Relaxed surfaces of MgGa2GeN4 (Pmn21)

Miller indices refer to the conventional cell with roughly a = 6.5 Å, b = 5.5 Å, c = 5.2 Å. A slab's termination, or an adsorbate's site, needn't be the most stable one. Unless it was free, the lattice is the bulk crystal's, which may come from another functional.

A (103) slab (28 Ga, 14 Ge, 14 Mg and 56 N atoms), relaxed in r2SCAN with the first 42 atoms held:
112
Lattice="5.5068 0 0 0 20.1025 0 0 0 25.7502" pbc="T T F"
N 4.457 6.077 10.774
N 1.05 16.128 10.774
Ge 0.968 9.391 10.907
Ge 4.539 19.443 10.907
N 1.844 7.772 11.143
N 3.663 17.823 11.143
Ga 1.831 0.897 11.326
Ga 3.676 10.948 11.326
N 4.678 9.256 11.416
N 0.828 19.307 11.416
Mg 4.603 2.459 11.775
Mg 0.903 12.511 11.775
N 3.663 0.628 11.918
N 1.844 10.679 11.918
Ga 1.831 4.038 12.164
Ga 3.676 14.089 12.164
N 1.05 2.282 12.442
N 4.457 12.333 12.442
Ge 4.539 5.596 12.575
Ge 0.968 15.648 12.575
N 3.663 3.976 12.811
N 1.844 14.028 12.811
Ga 1.831 7.153 12.994
Ga 3.676 17.204 12.994
N 0.828 5.461 13.084
N 4.678 15.512 13.084
Mg 4.603 8.715 13.443
Mg 0.903 18.767 13.443
N 3.663 6.884 13.586
N 1.844 16.935 13.586
Ga 3.676 0.243 13.832
Ga 1.831 10.294 13.832
N 1.05 8.538 14.11
N 4.457 18.589 14.11
Ge 0.968 1.801 14.243
Ge 4.539 11.852 14.243
N 1.844 0.181 14.479
N 3.663 10.233 14.479
Ga 3.676 3.358 14.662
Ga 1.831 13.409 14.662
N 4.678 1.666 14.752
N 0.828 11.717 14.752
Ge 4.521 6.946 7.329
Ge 0.986 16.998 7.329
N 1.201 3.477 7.376
Ga 1.839 5.176 7.42
N 4.306 13.528 7.376
Ga 3.667 15.227 7.42
N 3.632 5.431 7.834
N 1.874 15.482 7.834
N 0.836 6.773 8.022
N 4.671 16.824 8.022
Ga 1.868 8.288 8.3
Ga 3.639 18.34 8.3
Mg 4.611 10.038 8.532
Mg 0.896 20.089 8.532
N 3.706 8.276 8.555
N 1.801 18.328 8.555
N 1.064 9.89 9.021
N 4.443 19.941 9.021
Ga 3.639 1.593 9.089
Ge 0.974 3.157 9.111
Ga 1.868 11.645 9.089
Ge 4.533 13.209 9.111
N 1.813 1.49 9.455
N 3.694 11.541 9.455
Ga 3.688 4.708 9.602
Ga 1.819 14.76 9.602
N 4.684 2.991 9.728
N 0.823 13.042 9.728
N 1.853 4.388 10.238
Mg 0.887 6.19 10.157
N 3.654 14.44 10.238
Mg 4.62 16.242 10.157
Ga 3.707 7.811 10.513
Ga 1.8 17.862 10.513
Mg 0.882 4.907 15.129
Mg 4.625 14.959 15.129
N 1.833 3.101 15.211
N 3.674 13.152 15.211
Ga 3.706 6.494 15.486
Ga 1.801 16.545 15.486
N 4.449 4.766 15.728
N 1.058 14.817 15.728
Ge 0.999 8.089 15.985
Ge 4.508 18.141 15.985
N 1.845 6.437 16.152
N 3.662 16.489 16.152
Ga 3.736 9.715 16.308
Ga 1.771 19.766 16.308
N 4.69 7.97 16.375
N 0.817 18.021 16.375
Mg 4.423 1.023 17.093
N 2.024 9.187 17.07
Mg 1.084 11.075 17.093
N 3.482 19.239 17.07
Ga 1.69 2.655 17.237
Ga 3.817 12.706 17.237
N 0.899 0.971 17.296
N 4.608 11.022 17.296
Ge 4.432 4.345 17.61
Ge 1.075 14.396 17.61
N 3.528 2.76 17.656
N 1.978 12.812 17.656
Ga 1.849 5.445 17.861
Ga 3.658 15.496 17.861
Mg 3.418 7.71 17.962
Mg 2.089 17.761 17.962
N 0.673 4.093 18.055
N 4.834 14.144 18.055
N 3.557 5.762 18.462
N 1.949 15.813 18.462

A (001) slab (8 Ga, 4 Ge, 4 Mg and 16 N atoms), relaxed in r2SCAN with the first 16 atoms held:
32
Lattice="5.5068 0 0 0 6.4747 0 0 0 22.8132" pbc="T T F"
Ge 0.968 3.237 9.749
Mg 0.903 0 9.784
Ga 3.676 1.626 9.753
Ga 3.676 4.849 9.753
N 4.678 3.237 10.276
N 1.844 1.733 10.394
N 1.844 4.742 10.394
N 4.457 0 10.474
Ge 4.539 0 12.339
Ga 1.831 1.612 12.343
Ga 1.831 4.863 12.343
Mg 4.603 3.237 12.373
N 0.828 0 12.865
N 3.663 1.504 12.984
N 3.663 4.97 12.984
N 1.05 3.237 13.064
Ge 4.514 0 6.722
Mg 4.583 3.237 7.423
Ga 1.871 1.551 7.46
Ga 1.871 4.924 7.46
N 0.831 0 7.595
N 3.701 1.49 7.729
N 3.701 4.985 7.729
N 1.051 3.237 7.775
Ga 3.671 1.648 15.05
Ge 0.966 3.237 14.982
Ga 3.671 4.827 15.05
Mg 0.924 0 15.213
N 4.674 3.237 15.3
N 4.461 0 15.433
N 1.843 1.735 15.44
N 1.843 4.74 15.44

A (011) slab (12 Ga, 6 Ge, 6 Mg and 24 N atoms), relaxed in r2SCAN with the first 18 atoms held:
48
Lattice="6.4747 0 0 0 7.5594 0 0 0 25.6569" pbc="T T F"
Mg 0 6.905 10.933
Ge 3.237 6.835 10.952
N 1.504 3.54 11.381
N 4.97 3.54 11.381
Ge 0 2.46 11.511
Mg 3.237 2.436 11.581
N 1.733 6.638 12.022
N 4.742 6.638 12.022
Ga 1.626 4.865 12.81
Ga 4.849 4.865 12.81
N 0 1.512 13.126
Ga 1.612 0.423 13.432
Ga 4.863 0.423 13.432
N 3.237 1.487 13.422
N 3.237 4.492 13.877
N 0 4.79 13.87
Ge 3.237 2.823 14.724
Mg 0 2.894 14.705
Mg 0 2.058 7.152
N 1.447 0.185 7.557
N 5.028 0.185 7.557
Mg 3.237 6.849 7.912
Ge 0 6.802 8.009
N 1.462 3.084 8.218
N 5.012 3.084 8.218
Ga 1.651 1.43 9.114
Ga 4.823 1.43 9.114
N 0 5.571 9.335
Ga 1.604 4.416 9.557
Ga 4.871 4.416 9.557
N 3.237 5.534 9.558
N 3.237 0.948 10.105
N 0 1.199 10.152
N 1.486 7.103 15.154
N 4.989 7.103 15.154
Ge 0 6.038 15.272
Mg 3.237 6.12 15.471
N 1.74 2.625 15.784
N 4.735 2.625 15.784
Ga 1.572 0.853 16.668
Ga 4.903 0.853 16.668
N 0 5.034 16.898
Ga 1.609 4.065 16.984
Ga 4.866 4.065 16.984
N 3.237 4.953 17.337
N 3.237 0.285 17.444
N 0 1.243 17.609
Ge 3.237 6.491 18.64

A (310) slab (24 Ga, 12 Ge, 12 Mg and 48 N atoms), relaxed in r2SCAN with the first 36 atoms held:
96
Lattice="5.1788 0 0 0 17.7437 0 0 0 26.6952" pbc="T T F"
N 0.697 9.277 11.179
Ge 2.561 9.353 11.209
Ga 5.154 14.27 11.39
N 3.206 14.213 11.498
Ga 2.565 6.244 11.721
N 0.617 6.212 11.839
N 3.087 11.025 11.864
Mg 0.006 11.095 11.891
Mg 2.596 3.105 12.237
N 0.498 3.175 12.264
N 3.206 7.988 12.29
Ga 5.154 7.956 12.407
N 0.617 17.73 12.631
Ga 2.565 17.674 12.739
Ge 5.15 4.847 12.92
N 3.286 4.923 12.95
N 0.697 14.404 13.188
Ge 2.561 14.48 13.218
Ga 5.154 1.653 13.399
N 3.206 1.596 13.507
Ga 2.565 11.371 13.731
N 0.617 11.339 13.848
Mg 0.006 16.222 13.901
N 3.087 16.152 13.873
Mg 2.596 8.232 14.246
N 0.498 8.302 14.274
N 3.206 13.115 14.299
Ga 5.154 13.083 14.417
N 0.617 5.114 14.64
Ga 2.565 5.057 14.748
Ge 5.15 9.974 14.929
N 3.286 10.05 14.959
N 0.697 1.787 15.198
Ge 2.561 1.863 15.227
Ga 5.154 6.78 15.408
N 3.206 6.724 15.516
N 0.694 16.841 7.221
Ge 2.409 16.97 7.521
N 0.62 13.705 7.841
N 3.123 0.809 7.886
Mg 5.123 0.83 7.882
Ga 2.436 13.782 8.021
N 3.23 15.476 8.211
Mg 2.53 10.584 8.29
N 0.533 10.676 8.279
Ga 5.17 15.437 8.294
N 0.613 7.488 8.577
Ge 0.008 12.286 8.868
N 3.299 12.389 8.919
Ga 2.364 7.465 8.951
N 0.671 4.136 9.192
Ga 0.021 9.139 9.273
Ge 2.382 4.269 9.483
N 3.239 9.072 9.468
Ga 2.553 1.133 9.696
Mg 5.164 5.992 9.724
N 0.612 1.098 9.825
N 3.115 5.892 9.822
N 0.487 15.796 10.24
N 3.23 2.872 10.252
Mg 2.597 15.741 10.277
Ga 5.169 2.832 10.387
N 0.607 12.625 10.636
Ga 2.543 12.529 10.76
Ge 5.151 17.459 10.901
N 3.284 17.565 10.948
Ga 2.563 16.494 15.723
Mg 5.174 3.595 15.849
N 3.075 3.535 15.887
N 0.612 16.453 15.852
N 3.186 0.498 16.339
Mg 2.587 13.294 16.318
N 0.526 13.439 16.27
Ga 5.129 0.432 16.367
N 0.654 10.258 16.669
Ga 2.616 10.211 16.869
N 3.287 15.15 16.934
Ge 5.146 15.062 16.94
N 0.72 6.942 17.241
Ga 4.98 11.895 17.171
Ge 2.609 7.068 17.281
N 3.221 11.864 17.551
Ga 2.58 3.922 17.808
N 0.64 3.843 17.906
N 3.128 8.673 17.874
Mg 5.125 8.767 17.857
Ga 5.027 5.553 18.126
N 0.503 0.785 18.318
N 3.213 5.637 18.298
Mg 2.557 0.743 18.432
Ge 4.959 2.418 18.646
N 0.642 15.364 18.637
Ga 2.483 15.565 18.622
N 3.259 2.557 18.926
Ga 4.954 16.925 19.194
N 3.191 16.942 19.59
